Relaxed structures: Pnma CoB(110) on I4/mmm Ba2SnO4(001)

3 cells of CoB(110) on 4 of Ba2SnO4(001), with [1-10] along [1-10]; the film is strained by +0.7% and −1.4% in the plane and +0.4% along its normal. The learned potential PET-MAD placed the film on the substrate, for up to three pairs of terminations. DFT then relaxed up to 6 Å on each side of the interface, with the rest of the substrate held and the rest of the film rigid, and the same atoms of each slab alone.

The interface (48 B, 24 Ba, 48 Co, 48 O and 12 Sn atoms), relaxed in r2SCAN+rVV10:
180
Lattice="4.1438 4.1438 0 -8.2876 8.2876 0 0 0 43.2" pbc="T T F"
O -0.004 0.003 6.696
O -4.148 4.147 6.696
O -0.004 4.147 6.696
O -4.148 8.291 6.696
Ba -2.071 2.072 6.793
Ba 2.072 2.072 6.793
Ba -6.215 6.216 6.793
Ba -2.071 6.216 6.793
O -0.002 2.074 8.738
O -2.075 4.144 8.738
Sn -0.004 4.145 8.735
O 2.069 4.144 8.738
Sn 4.14 4.145 8.735
O -4.146 6.217 8.738
O -0.002 6.217 8.738
O -6.219 8.288 8.738
Sn -4.147 8.289 8.735
O -2.075 8.288 8.738
Sn -0.004 8.289 8.735
O -4.146 10.361 8.738
Ba 2.067 2.071 10.68
Ba -2.076 6.215 10.68
Ba 2.067 6.215 10.68
Ba -2.076 10.359 10.68
O -0.001 0.005 10.804
O -4.145 4.149 10.804
O -0.001 4.149 10.804
O -4.145 8.293 10.804
O -2.072 2.072 13.301
O 2.072 2.072 13.301
O -6.216 6.216 13.301
O -2.072 6.216 13.301
Ba 0 0 13.425
Ba -4.144 4.144 13.425
Ba 0 4.144 13.425
Ba -4.144 8.288 13.425
Sn -2.072 2.072 15.372
O 0 2.072 15.372
Sn 2.072 2.072 15.372
O -2.072 4.144 15.372
O 2.072 4.144 15.372
Sn -6.216 6.216 15.372
O -4.144 6.216 15.372
Sn -2.072 6.216 15.372
O 0 6.216 15.372
O -6.216 8.288 15.372
O -2.072 8.288 15.372
O -4.144 10.36 15.372
Ba 0 0 17.318
Ba -4.144 4.144 17.318
Ba 0 4.144 17.318
Ba -4.144 8.288 17.318
O -2.072 2.072 17.442
O 2.072 2.072 17.442
O -6.216 6.216 17.442
O -2.072 6.216 17.442
O -0.021 4.116 19.897
O -4.14 8.229 19.862
O -4.246 4.301 20.024
O -8.171 8.214 19.979
Ba -2.068 2.099 20.108
Ba 2.034 2.103 20.067
Ba -2.049 6.189 20.083
Ba -2.079 10.35 20.096
O 2.081 4.15 21.875
O -0.013 6.233 21.865
Sn -4.158 8.268 21.856
Sn 0.003 0.007 22.03
O 0.014 2.08 21.97
O -2.068 4.18 21.963
Sn 0.006 4.166 21.977
Sn -4.149 4.166 22.084
O -6.158 8.277 22.144
O -4.154 10.278 22.101
O -2.167 8.315 22.198
O -4.173 6.294 22.264
Ba 2.01 2.222 23.97
O 4.085 4.094 24.01
O 0.076 4.21 24.006
O 0.033 8.135 24.042
Ba -1.892 6.157 24.053
Ba -2.05 2.088 24.212
Ba -2.232 10.409 24.255
O -4.667 8.34 25.329
B -4.453 7.496 26.379
B 0.918 1.922 26.638
B -1.849 4.651 26.666
Co -0.07 3.761 26.851
Co -5.607 9.362 26.88
Co -2.796 6.44 27.009
Co -5.1 5.715 27.308
Co -7.858 8.42 27.344
Co -2.331 2.888 27.417
B -0.577 1.893 27.503
B -3.382 4.615 27.452
B -6.084 7.451 27.519
B 0.448 5.608 27.696
B -2.312 8.402 27.691
B -5.064 11.157 27.724
Co 2.243 4.644 28.138
Co -0.535 7.422 28.125
Co -3.28 10.185 28.132
Co -4.205 7.864 28.439
Co 1.342 2.335 28.508
Co -1.396 5.078 28.534
B 0.385 4.15 28.827
B -5.129 9.695 28.847
B -2.375 6.946 28.866
B -0.115 0.932 29.077
B -2.886 3.715 29.102
B -5.629 6.467 29.067
Co -6.535 8.264 29.446
Co -1.007 2.732 29.482
Co -3.775 5.513 29.452
Co 0.767 5.961 29.786
Co -1.988 8.727 29.798
Co -4.754 11.483 29.809
B 2.589 5.005 30.19
B -0.176 7.778 30.193
B -2.932 10.534 30.186
B -0.631 4.528 30.378
B -3.405 7.3 30.363
B -6.16 10.05 30.37
Co 1.17 3.595 30.732
Co -1.597 6.364 30.738
Co -4.355 9.115 30.725
Co 0.244 1.251 31.128
Co -2.52 4.024 31.135
Co -5.281 6.785 31.123
B -0.713 3.087 31.506
B -3.476 5.85 31.506
B -6.238 8.613 31.506
B 2.949 3.981 31.68
B 0.186 6.743 31.68
B -2.576 9.506 31.68
Co 2.028 5.814 32.064
Co -0.735 8.576 32.064
Co -3.497 11.339 32.064
Co -0.306 4.857 32.41
Co -3.068 7.62 32.41
Co -5.831 10.383 32.41
B 1.526 3.908 32.802
B -1.237 6.67 32.802
B -3.999 9.433 32.802
B -1.708 3.465 33.005
B -4.47 6.228 33.005
B -7.233 8.99 33.005
Co 0.113 2.524 33.369
Co -2.65 5.287 33.369
Co -5.412 8.049 33.369
Co 3.31 4.308 33.693
Co 0.548 7.071 33.693
Co -2.215 9.833 33.693
B -1.791 2.033 34.093
B -4.554 4.795 34.093
B -7.316 7.558 34.093
B 1.893 2.906 34.329
B -0.869 5.669 34.329
B -3.632 8.431 34.329
Co 0.953 4.718 34.62
Co -1.809 7.481 34.62
Co -4.572 10.243 34.62
Co -1.364 3.821 35.031
Co -4.126 6.583 35.031
Co -6.889 9.346 35.031
B 0.445 2.863 35.484
B -2.318 5.625 35.484
B -5.081 8.388 35.484
B 1.422 6.632 35.702
B -1.34 9.395 35.702
B -4.103 12.157 35.702
Co -0.978 1.489 35.785
Co -3.741 4.252 35.785
Co -6.503 7.014 35.785
Co 2.339 3.358 36.213
Co -0.424 6.12 36.213
Co -3.186 8.883 36.213
B 1.382 5.086 36.544
B -1.381 7.848 36.544
B -4.144 10.611 36.544

The strained slab of Pnma CoB(110) alone (48 B and 48 Co atoms), relaxed in r2SCAN+rVV10:
96
Lattice="4.1438 4.1438 0 -8.2876 8.2876 0 0 0 23.04" pbc="T T F"
B 0.959 1.963 6.526
B -1.804 4.725 6.526
B -4.566 7.488 6.526
Co -0.045 3.782 6.831
Co -2.807 6.545 6.831
Co -5.57 9.307 6.831
Co -2.312 2.95 7.283
Co -5.074 5.713 7.283
Co -7.837 8.476 7.283
B -0.567 1.926 7.385
B -3.329 4.688 7.385
B -6.092 7.451 7.385
B 0.47 5.654 7.663
B -2.292 8.416 7.663
B -5.055 11.179 7.663
Co 2.261 4.684 8.071
Co -0.502 7.447 8.071
Co -3.264 10.21 8.071
Co 1.352 2.356 8.424
Co -1.41 5.118 8.424
Co -4.173 7.881 8.424
B 0.397 4.185 8.763
B -2.366 6.948 8.763
B -5.128 9.71 8.763
B -0.102 0.966 9.009
B -2.865 3.728 9.009
B -5.627 6.491 9.009
Co -0.998 2.765 9.386
Co -3.76 5.527 9.386
Co -6.523 8.29 9.386
Co 0.781 5.979 9.731
Co -1.981 8.742 9.731
Co -4.744 11.505 9.731
B 2.603 5.033 10.119
B -0.159 7.796 10.119
B -2.922 10.558 10.119
B -0.626 4.554 10.297
B -3.388 7.317 10.297
B -6.151 10.079 10.297
Co 1.18 3.623 10.662
Co -1.582 6.385 10.662
Co -4.345 9.148 10.662
Co 0.253 1.285 11.055
Co -2.51 4.048 11.055
Co -5.273 6.81 11.055
B -0.702 3.116 11.435
B -3.464 5.878 11.435
B -6.227 8.641 11.435
B 2.96 4.009 11.609
B 0.198 6.771 11.609
B -2.565 9.534 11.609
Co 2.039 5.842 11.992
Co -0.723 8.604 11.992
Co -3.486 11.367 11.992
Co -0.294 4.886 12.338
Co -3.057 7.648 12.338
Co -5.819 10.411 12.338
B 1.537 3.936 12.731
B -1.225 6.698 12.731
B -3.988 9.461 12.731
B -1.696 3.493 12.933
B -4.459 6.256 12.933
B -7.222 9.018 12.933
Co 0.124 2.552 13.298
Co -2.638 5.315 13.298
Co -5.401 8.077 13.298
Co 3.322 4.337 13.621
Co 0.559 7.099 13.621
Co -2.203 9.862 13.621
B -1.78 2.061 14.022
B -4.542 4.824 14.022
B -7.305 7.586 14.022
B 1.905 2.935 14.258
B -0.858 5.697 14.258
B -3.62 8.46 14.258
Co 0.965 4.747 14.549
Co -1.798 7.509 14.549
Co -4.56 10.272 14.549
Co -1.352 3.849 14.96
Co -4.115 6.612 14.96
Co -6.877 9.374 14.96
B 0.456 2.891 15.413
B -2.307 5.653 15.413
B -5.069 8.416 15.413
B 1.434 6.66 15.631
B -1.329 9.423 15.631
B -4.091 12.185 15.631
Co -0.967 1.517 15.714
Co -3.729 4.28 15.714
Co -6.492 7.042 15.714
Co 2.35 3.386 16.142
Co -0.412 6.149 16.142
Co -3.175 8.911 16.142
B 1.393 5.114 16.472
B -1.369 7.877 16.472
B -4.132 10.639 16.472

The interface (48 B, 24 Ba, 48 Co, 48 O and 12 Sn atoms), relaxed in r2SCAN+rVV10:
180
Lattice="4.1438 4.1438 0 -8.2876 8.2876 0 0 0 43.2" pbc="T T F"
O -0.004 0.003 6.954
O -4.148 4.147 6.954
O -0.004 4.147 6.954
O -4.148 8.291 6.954
Ba -2.071 2.072 7.052
Ba 2.072 2.072 7.052
Ba -6.215 6.216 7.052
Ba -2.071 6.216 7.052
O -0.002 2.074 8.996
O -2.075 4.144 8.996
Sn -0.004 4.145 8.993
O 2.069 4.144 8.996
Sn 4.14 4.145 8.993
O -4.146 6.217 8.996
O -0.002 6.217 8.996
O -6.219 8.288 8.996
Sn -4.147 8.289 8.993
O -2.075 8.288 8.996
Sn -0.004 8.289 8.993
O -4.146 10.361 8.996
Ba 2.067 2.071 10.938
Ba -2.076 6.215 10.938
Ba 2.067 6.215 10.938
Ba -2.076 10.359 10.938
O -0.001 0.005 11.062
O -4.145 4.149 11.062
O -0.001 4.149 11.062
O -4.145 8.293 11.062
O -2.072 2.072 13.559
O 2.072 2.072 13.559
O -6.216 6.216 13.559
O -2.072 6.216 13.559
Ba 0 0 13.683
Ba -4.144 4.144 13.683
Ba 0 4.144 13.683
Ba -4.144 8.288 13.683
Sn -2.072 2.072 15.63
O 0 2.072 15.63
Sn 2.072 2.072 15.63
O -2.072 4.144 15.63
O 2.072 4.144 15.63
Sn -6.216 6.216 15.63
O -4.144 6.216 15.63
Sn -2.072 6.216 15.63
O 0 6.216 15.63
O -6.216 8.288 15.63
O -2.072 8.288 15.63
O -4.144 10.36 15.63
Ba 0 0 17.576
Ba -4.144 4.144 17.576
Ba 0 4.144 17.576
Ba -4.144 8.288 17.576
O -2.072 2.072 17.701
O 2.072 2.072 17.701
O -6.216 6.216 17.701
O -2.072 6.216 17.701
O -0.05 0.066 20.176
O -4.067 4.08 20.179
O -4.135 8.296 20.158
Ba 2.054 2.103 20.334
O 0.011 4.161 20.306
Ba -6.214 6.215 20.272
Ba -2.036 6.194 20.337
Ba -2.062 2.08 20.353
O -4.128 6.196 22.15
Sn -4.141 4.162 22.25
Sn -8.265 8.285 22.247
O -6.231 8.298 22.159
Sn -4.14 8.283 22.2
O -2.037 8.261 22.165
O -4.164 10.388 22.163
O 0.014 2.044 22.358
O -2.096 4.156 22.379
Sn 0.015 4.158 22.362
O 2.126 4.162 22.368
O 0.02 6.267 22.388
Ba -2.101 10.331 24.01
Ba -2.039 2.073 24.219
O -4.125 8.297 24.173
O 0.029 4.146 24.339
Ba -6.163 10.315 24.325
Ba -2.109 6.262 24.359
O -4.308 4.415 24.488
O -8.041 8.139 24.502
Co -4.627 4.803 26.406
Co -7.579 7.744 26.428
Co -1.987 2.145 26.804
B -0.197 1.244 26.934
B -2.919 3.928 26.925
B -5.709 6.768 26.86
B 0.728 4.968 27.055
B -1.958 7.793 27.09
B -4.741 10.547 27.088
Co -2.938 9.538 27.43
Co 2.536 3.975 27.512
Co -0.197 6.747 27.514
Co 1.659 1.681 27.747
Co -3.872 7.22 27.701
Co -1.11 4.452 27.771
B 0.637 3.462 27.96
B -2.101 6.271 27.992
B -4.853 9.017 27.969
B -5.256 5.764 28.27
B -8.03 8.522 28.321
B -2.506 3.051 28.423
Co -6.237 7.6 28.624
Co -3.481 4.865 28.667
Co -0.665 2.078 28.756
Co 1.071 5.294 29.128
Co -1.692 8.07 29.101
Co -4.437 10.809 29.104
B -2.606 9.881 29.441
B 2.92 4.341 29.473
B 0.148 7.127 29.49
B -0.325 3.881 29.612
B -3.101 6.641 29.585
B -5.849 9.38 29.587
Co 1.492 2.942 29.991
Co -1.282 5.721 29.992
Co -4.039 8.462 29.98
Co 0.579 0.595 30.382
Co -2.192 3.39 30.403
Co -4.966 6.137 30.36
B -5.902 7.959 30.748
B -0.367 2.44 30.774
B -3.151 5.211 30.752
B 3.276 3.329 30.949
B -2.255 8.867 30.942
B 0.513 6.099 30.955
Co 2.326 5.149 31.318
Co -0.436 7.912 31.318
Co -3.199 10.674 31.318
Co 0.013 4.214 31.695
Co -2.749 6.977 31.695
Co -5.512 9.739 31.695
B 1.843 3.274 32.059
B -0.919 6.037 32.059
B -3.682 8.799 32.059
B -1.409 2.786 32.241
B -4.172 5.548 32.241
B -6.934 8.311 32.241
Co 0.419 1.865 32.615
Co -2.344 4.627 32.615
Co -5.106 7.39 32.615
Co 3.628 3.675 32.993
Co 0.866 6.438 32.993
Co -1.897 9.2 32.993
B 2.679 5.502 33.395
B -0.084 8.264 33.395
B -2.846 11.027 33.395
B 2.208 2.284 33.543
B -0.554 5.047 33.543
B -3.317 7.809 33.543
Co 1.282 4.103 33.881
Co -1.481 6.866 33.881
Co -4.244 9.629 33.881
Co -1.105 3.144 34.281
Co -3.868 5.907 34.281
Co -6.631 8.669 34.281
B 0.736 2.204 34.635
B -2.027 4.966 34.635
B -4.789 7.729 34.635
B 1.71 5.907 35.017
B -1.052 8.67 35.017
B -3.815 11.432 35.017
Co -0.663 0.797 35.233
Co -3.426 3.559 35.233
Co -6.188 6.322 35.233
Co 2.591 2.639 35.516
Co -0.172 5.401 35.516
Co -2.934 8.164 35.516
B 1.627 4.401 35.934
B -1.136 7.164 35.934
B -3.899 9.926 35.934
B 1.193 1.297 36.109
B -1.569 4.06 36.109
B -4.332 6.822 36.109
Co 0.235 3.088 36.283
Co -2.527 5.85 36.283
Co -5.29 8.613 36.283

The strained slab of Pnma CoB(110) alone (48 B and 48 Co atoms), relaxed in r2SCAN+rVV10:
96
Lattice="4.1438 4.1438 0 -8.2876 8.2876 0 0 0 23.04" pbc="T T F"
Co -1.947 2.185 6.691
Co -4.709 4.948 6.691
Co -7.472 7.71 6.691
B -0.158 1.211 6.904
B -2.92 3.974 6.904
B -5.683 6.736 6.904
B 0.805 5.018 7.078
B -1.958 7.78 7.078
B -4.721 10.543 7.078
Co 2.595 4.006 7.493
Co -0.167 6.769 7.493
Co -2.93 9.531 7.493
Co 1.706 1.713 7.766
Co -1.057 4.476 7.766
Co -3.819 7.238 7.766
B 0.694 3.509 7.99
B -2.068 6.271 7.99
B -4.831 9.034 7.99
B -2.459 3.048 8.371
B -5.222 5.811 8.371
B -7.984 8.573 8.371
Co -0.644 2.107 8.717
Co -3.407 4.87 8.717
Co -6.169 7.632 8.717
Co 1.112 5.314 9.13
Co -1.65 8.077 9.13
Co -4.413 10.839 9.13
B 2.951 4.371 9.482
B 0.188 7.134 9.482
B -2.574 9.896 9.482
B -0.293 3.901 9.615
B -3.056 6.663 9.615
B -5.819 9.426 9.615
Co 1.523 2.971 10.002
Co -1.239 5.734 10.002
Co -4.002 8.496 10.002
Co 0.604 0.635 10.403
Co -2.159 3.397 10.403
Co -4.921 6.16 10.403
B -0.34 2.465 10.777
B -3.103 5.227 10.777
B -5.865 7.99 10.777
B 3.312 3.359 10.966
B 0.549 6.122 10.966
B -2.213 8.884 10.966
Co 2.365 5.174 11.336
Co -0.398 7.937 11.336
Co -3.16 10.699 11.336
Co 0.052 4.239 11.712
Co -2.711 7.002 11.712
Co -5.473 9.764 11.712
B 1.882 3.3 12.077
B -0.881 6.062 12.077
B -3.643 8.825 12.077
B -1.371 2.811 12.259
B -4.133 5.573 12.259
B -6.896 8.336 12.259
Co 0.457 1.89 12.633
Co -2.305 4.652 12.633
Co -5.068 7.415 12.633
Co 3.667 3.7 13.01
Co 0.904 6.463 13.01
Co -1.858 9.225 13.01
B 2.717 5.527 13.412
B -0.046 8.29 13.412
B -2.808 11.052 13.412
B 2.247 2.309 13.561
B -0.516 5.072 13.561
B -3.279 7.835 13.561
Co 1.32 4.128 13.899
Co -1.443 6.891 13.899
Co -4.205 9.654 13.899
Co -1.067 3.169 14.299
Co -3.83 5.932 14.299
Co -6.592 8.694 14.299
B 0.774 2.229 14.653
B -1.989 4.991 14.653
B -4.751 7.754 14.653
B 1.748 5.932 15.034
B -1.014 8.695 15.034
B -3.777 11.457 15.034
Co -0.625 0.822 15.251
Co -3.388 3.585 15.251
Co -6.15 6.347 15.251
Co 2.629 2.664 15.533
Co -0.133 5.426 15.533
Co -2.896 8.189 15.533
B 1.665 4.426 15.952
B -1.098 7.189 15.952
B -3.86 9.951 15.952
B 1.232 1.322 16.127
B -1.531 4.085 16.127
B -4.294 6.847 16.127
Co 0.274 3.113 16.301
Co -2.489 5.875 16.301
Co -5.252 8.638 16.301
